Relaxed crystal structures

GdTaO4 (P2/c), relaxed in PBE:
{"group": "P2/c", "cell": {"a": 5.198, "b": 5.585, "c": 5.386, "beta": 96.71}, "sites": [["Gd", "2e", 0, 0.7676, 0.25], ["Ta", "2f", 0.5, 0.3108, 0.25], ["O", "4g", 0.2724, 0.4344, 0.4963], ["O", "4g", 0.2521, 0.0912, 0.1049]]}

GdBO3 (Pbcm), relaxed in PBE:
{"group": "Pbcm", "cell": {"a": 4.42, "b": 9.608, "c": 4.733}, "sites": [["Gd", "4d", 0.8775, 0.4019, 0.25], ["B", "4d", 0.467, 0.1613, 0.25], ["O", "4d", 0.1453, 0.149, 0.25], ["O", "4d", 0.6317, 0.029, 0.25], ["O", "4c", 0.5808, 0.25, 0]]}

GdBO3 (P21/c), relaxed in PBE:
{"group": "P2_1/c", "cell": {"a": 4.453, "b": 9.573, "c": 4.811, "beta": 95.62}, "sites": [["Gd", "4e", 0.872, 0.4029, 0.2413], ["B", "4e", 0.4687, 0.1612, 0.2291], ["O", "4e", 0.1489, 0.1481, 0.2028], ["O", "4e", 0.6351, 0.0296, 0.2661], ["O", "4e", 0.5805, 0.243, -0.0201]]}

GdAl3O6 (P63/m), relaxed in PBE:
{"group": "P6_3/m", "cell": {"a": 9.079, "c": 2.989}, "sites": [["Gd", "2d", "2/3", "1/3", 0.25], ["Al", "6h", 1.0005, 0.3403, 0.25], ["O", "6h", 0.1177, 0.5953, 0.25], ["O", "6h", 0.3308, 0.2058, 0.25]]}

GdAlO3 (Imma), relaxed in PBE:
{"group": "Imma", "cell": {"a": 5.286, "b": 7.521, "c": 5.326}, "sites": [["Gd", "4e", 0, 0.25, 0.5111], ["Al", "4a", 0, 0, 0], ["O", "4e", 0, 0.25, 0.0822], ["O", "8g", 0.25, 0.955, 0.25]]}
